Relaxed structures: Pnma NiSi(001) on P-421m BaSe3(001)

6 cells of NiSi(001) on 2 of BaSe3(001), with [010] along [110]; the film is strained by +3.5% and +1.1% in the plane and −3.3% along its normal. The learned potential PET-MAD placed the film on the substrate, for up to three pairs of terminations. DFT then relaxed up to 6 Å on each side of the interface, with the rest of the substrate held and the rest of the film rigid, and the same atoms of each slab alone.

The interface (24 Ba, 60 Ni, 72 Se and 60 Si atoms), relaxed in r2SCAN+rVV10:
216
Lattice="7.3075 7.3075 0 -7.3075 7.3075 0 0 0 51.84" pbc="T T F"
Se -1.373 2.296 6.708
Se 1.35 5.029 6.718
Se -1.373 9.604 6.708
Se 1.35 12.337 6.718
Se -0.012 3.659 8.097
Se -0.012 10.967 8.097
Ba -0.002 0.019 8.632
Ba -3.657 3.667 8.629
Ba 3.65 3.667 8.629
Ba -0.002 7.326 8.632
Se -3.648 7.317 9.482
Se 3.659 7.317 9.482
Se -2.219 5.875 10.71
Se 5.088 5.875 10.71
Se -5.087 8.744 10.718
Se 2.22 8.744 10.718
Se -1.421 2.237 10.884
Se 1.414 5.074 10.881
Se -1.421 9.545 10.884
Se 1.414 12.381 10.881
Se 0 3.654 12.186
Se 0 10.961 12.186
Ba 0 0 12.91
Ba -3.654 3.654 12.91
Ba 3.654 3.654 12.91
Ba 0 7.308 12.91
Se -3.654 7.308 13.634
Se 3.654 7.308 13.634
Se -2.256 5.91 14.966
Se 5.051 5.91 14.966
Se -5.051 8.705 14.966
Se 2.256 8.705 14.966
Se -1.397 2.256 15.082
Se 1.397 5.051 15.082
Se -1.397 9.564 15.082
Se 1.397 12.359 15.082
Se 0 3.654 16.414
Se 0 10.961 16.414
Ba 0 0 17.139
Ba -3.654 3.654 17.139
Ba 3.654 3.654 17.139
Ba 0 7.308 17.139
Se -3.654 7.308 17.863
Se 3.654 7.308 17.863
Se -2.256 5.91 19.195
Se 5.051 5.91 19.195
Se -5.051 8.705 19.195
Se 2.256 8.705 19.195
Se -1.397 2.256 19.311
Se 1.397 5.051 19.311
Se -1.397 9.564 19.311
Se 1.397 12.359 19.311
Se 0 3.654 20.643
Se 0 10.961 20.643
Ba 0 0 21.367
Ba -3.654 3.654 21.367
Ba 3.654 3.654 21.367
Ba 0 7.308 21.367
Se -3.654 7.308 22.091
Se 3.654 7.308 22.091
Se -2.256 5.91 23.423
Se 5.051 5.91 23.423
Se -5.051 8.705 23.423
Se 2.256 8.705 23.423
Se -1.397 2.256 23.54
Se 1.397 5.051 23.54
Se -1.397 9.564 23.54
Se 1.397 12.359 23.54
Se 0 3.654 24.871
Se 0 10.961 24.871
Ba 0 0 25.596
Ba -3.654 3.654 25.596
Ba 3.654 3.654 25.596
Ba 0 7.308 25.596
Se 3.643 7.349 26.331
Se -3.657 7.284 26.383
Se 1.439 5.042 27.475
Se 2.223 8.732 27.625
Se -2.225 5.899 27.718
Se 5.024 5.957 27.7
Se -5.081 8.715 27.661
Se 1.423 12.392 27.712
Se -1.508 9.638 27.857
Se -1.364 2.208 27.967
Se 0.035 3.895 28.968
Se -0.005 11.04 29.055
Ba 3.439 3.743 29.835
Ba 3.513 10.873 29.801
Ba 0.075 14.476 29.798
Ba -0.961 7.639 30.41
Se 1.812 6.308 30.744
Se -3.997 6.731 30.843
Se -1.434 4.565 31.81
Se 1.388 1.96 31.901
Se 4.961 6.419 32.094
Se 1.194 9.974 32.076
Si 1.716 6.346 32.982
Si -2.065 10.089 32.958
Si -3.841 7.123 33.084
Si 0 3.396 33.177
Si 0.881 12.054 33.497
Si 4.576 8.456 33.553
Ni -4.152 9.437 33.592
Ni -2.496 3.59 33.746
Ni -0.391 5.827 33.702
Ni -6.107 7.465 33.743
Ni 2.247 8.603 33.712
Ni -1.384 12.249 33.672
Ni -0.068 10.031 34.116
Ni 3.672 6.423 34.15
Ni -2.007 8.025 34.155
Ni 1.655 4.402 34.332
Ni -4.55 5.426 34.413
Ni -0.824 1.772 34.51
Si 3.905 4.162 34.73
Si 0.245 7.814 34.7
Si -2.297 5.639 34.812
Si 6.526 6.796 34.826
Si 2.851 10.46 34.852
Si 1.469 1.983 35.016
Si 0.319 5.416 35.843
Si 2.773 7.834 35.785
Si -3.291 9.04 35.752
Si -0.877 11.457 35.765
Si -2.069 2.99 35.92
Si -5.709 6.666 35.888
Ni 5.103 7.869 36.309
Ni -0.947 9.123 36.322
Ni 1.451 11.558 36.318
Ni 0.258 3.118 36.447
Ni 2.732 5.51 36.361
Ni -3.392 6.732 36.412
Ni 0.872 7.321 36.981
Ni 3.302 9.746 37.043
Ni -2.777 10.953 36.977
Ni -0.343 13.39 37.016
Ni -1.57 4.912 37.074
Ni -5.197 8.571 37.094
Si -0.29 1.139 37.525
Si -3.937 4.804 37.541
Si 0.928 9.677 37.545
Si 2.194 3.632 37.561
Si 4.595 6.017 37.556
Si -1.48 7.261 37.556
Si -0.353 3.682 38.547
Si 2.083 6.118 38.547
Si -4.007 7.336 38.547
Si 4.519 8.554 38.547
Si -1.571 9.772 38.547
Si 0.865 12.208 38.547
Ni -2.721 3.612 39.054
Ni -0.285 6.048 39.054
Ni -6.375 7.266 39.054
Ni 2.151 8.484 39.054
Ni -3.939 9.702 39.054
Ni -1.503 12.137 39.054
Ni -0.895 1.785 39.742
Ni 1.541 4.221 39.742
Ni -4.548 5.439 39.742
Ni 3.977 6.657 39.742
Ni -2.112 7.875 39.742
Ni 0.323 10.31 39.742
Si 1.473 1.855 40.249
Si 3.909 4.29 40.249
Si -2.18 5.508 40.249
Si 6.345 6.726 40.249
Si 0.255 7.944 40.249
Si 2.691 10.38 40.249
Si -2.106 2.996 41.225
Si 0.33 5.432 41.225
Si -5.76 6.65 41.225
Si 2.766 7.868 41.225
Si -3.324 9.086 41.225
Si -0.888 11.522 41.225
Ni 0.257 3.068 41.737
Ni 2.692 5.504 41.737
Ni -3.397 6.722 41.737
Ni 5.128 7.94 41.737
Ni -0.961 9.158 41.737
Ni 1.475 11.594 41.737
Ni -1.55 4.877 42.429
Ni 0.886 7.312 42.429
Ni -5.204 8.53 42.429
Ni 3.322 9.748 42.429
Ni -2.768 10.966 42.429
Ni -0.332 13.402 42.429
Si -0.234 1.123 42.846
Si 2.202 3.559 42.846
Si -3.888 4.777 42.846
Si 4.638 5.995 42.846
Si -1.452 7.213 42.846
Si 0.984 9.649 42.846
Si -0.337 3.664 43.972
Si 2.099 6.1 43.972
Si -3.991 7.318 43.972
Si 4.535 8.536 43.972
Si -1.555 9.754 43.972
Si 0.881 12.19 43.972
Ni -2.648 3.536 44.355
Ni -0.212 5.972 44.355
Ni -6.302 7.19 44.355
Ni 2.224 8.408 44.355
Ni -3.866 9.626 44.355
Ni -1.43 12.062 44.355
Ni -0.79 1.681 44.997
Ni 1.646 4.117 44.997
Ni -4.444 5.335 44.997
Ni 4.082 6.553 44.997
Ni -2.008 7.771 44.997
Ni 0.428 10.206 44.997
Si 1.455 1.866 45.177
Si 3.891 4.302 45.177
Si -2.199 5.52 45.177
Si 6.327 6.738 45.177
Si 0.237 7.956 45.177
Si 2.673 10.392 45.177

The strained slab of Pnma NiSi(001) alone (60 Ni and 60 Si atoms), relaxed in r2SCAN+rVV10:
120
Lattice="7.3075 7.3075 0 -7.3075 7.3075 0 0 0 25.6" pbc="T T F"
Si 1.744 6.469 6.759
Si 0.508 12.54 6.76
Si 4.593 8.369 7.289
Ni 2.342 8.539 7.346
Si -1.391 9.69 7.287
Ni -1.563 11.941 7.345
Ni -2.61 3.378 7.397
Si -0.297 3.686 7.381
Ni -0.339 5.939 7.433
Ni -6.271 7.316 7.434
Si -4.018 7.275 7.382
Ni -3.708 9.588 7.397
Ni 1.727 4.474 7.879
Ni -4.804 5.25 7.879
Ni 3.751 6.407 7.866
Ni 0.57 10.533 7.867
Ni -0.785 1.679 8.082
Ni -2.009 7.763 8.082
Si 1.541 2.058 8.313
Si -2.389 5.436 8.313
Si 6.254 6.662 8.288
Si 0.314 8.03 8.288
Si 3.898 4.207 8.524
Si 2.771 10.386 8.524
Si 0.39 5.439 9.503
Si -5.77 6.586 9.503
Si 2.785 7.802 9.465
Si -0.826 11.499 9.465
Si -2.059 2.935 9.568
Si -3.265 9.036 9.568
Ni 0.283 3.103 9.935
Ni -3.433 6.694 9.935
Ni 5.119 7.891 9.929
Ni -0.913 9.165 9.929
Ni 2.697 5.497 10.019
Ni 1.48 11.587 10.019
Ni -1.565 4.908 10.624
Ni 0.871 7.349 10.647
Ni -5.239 8.542 10.624
Ni -0.372 13.413 10.647
Ni 3.29 9.745 10.672
Ni -2.768 10.994 10.672
Si -0.292 1.174 11.136
Si -1.504 7.269 11.137
Si 2.149 3.597 11.176
Si -3.928 4.828 11.176
Si 4.596 6.052 11.178
Si 0.925 9.688 11.178
Si -0.367 3.691 12.156
Si 2.069 6.127 12.156
Si -4.02 7.345 12.156
Si 4.505 8.563 12.156
Si -1.584 9.781 12.156
Si 0.851 12.216 12.156
Ni -2.734 3.621 12.664
Ni -0.298 6.057 12.664
Ni -6.388 7.275 12.664
Ni 2.138 8.492 12.664
Ni -3.952 9.71 12.664
Ni -1.516 12.146 12.664
Ni -0.908 1.794 13.351
Ni 1.528 4.229 13.351
Ni -4.562 5.447 13.351
Ni 3.964 6.665 13.351
Ni -2.126 7.883 13.351
Ni 0.31 10.319 13.351
Si 1.46 1.863 13.858
Si 3.896 4.299 13.858
Si -2.194 5.517 13.858
Si 6.331 6.735 13.858
Si 0.242 7.953 13.858
Si 2.678 10.389 13.858
Si -2.119 3.005 14.835
Si 0.317 5.441 14.835
Si -5.773 6.659 14.835
Si 2.752 7.877 14.835
Si -3.337 9.095 14.835
Si -0.901 11.53 14.835
Ni 0.243 3.077 15.347
Ni 2.679 5.513 15.347
Ni -3.411 6.731 15.347
Ni 5.115 7.949 15.347
Ni -0.975 9.167 15.347
Ni 1.461 11.602 15.347
Ni -1.563 4.885 16.039
Ni 0.872 7.321 16.039
Ni -5.217 8.539 16.039
Ni 3.308 9.757 16.039
Ni -2.781 10.975 16.039
Ni -0.345 13.411 16.039
Si -0.247 1.132 16.456
Si 2.189 3.568 16.456
Si -3.901 4.786 16.456
Si 4.624 6.004 16.456
Si -1.465 7.222 16.456
Si 0.971 9.658 16.456
Si -0.351 3.673 17.582
Si 2.085 6.109 17.582
Si -4.004 7.327 17.582
Si 4.521 8.545 17.582
Si -1.569 9.763 17.582
Si 0.867 12.199 17.582
Ni -2.661 3.545 17.964
Ni -0.226 5.981 17.964
Ni -6.315 7.199 17.964
Ni 2.21 8.417 17.964
Ni -3.879 9.635 17.964
Ni -1.444 12.07 17.964
Ni -0.803 1.69 18.607
Ni 1.632 4.126 18.607
Ni -4.457 5.343 18.607
Ni 4.068 6.561 18.607
Ni -2.021 7.779 18.607
Ni 0.414 10.215 18.607
Si 1.442 1.875 18.787
Si 3.877 4.311 18.787
Si -2.212 5.529 18.787
Si 6.313 6.747 18.787
Si 0.224 7.965 18.787
Si 2.659 10.4 18.787
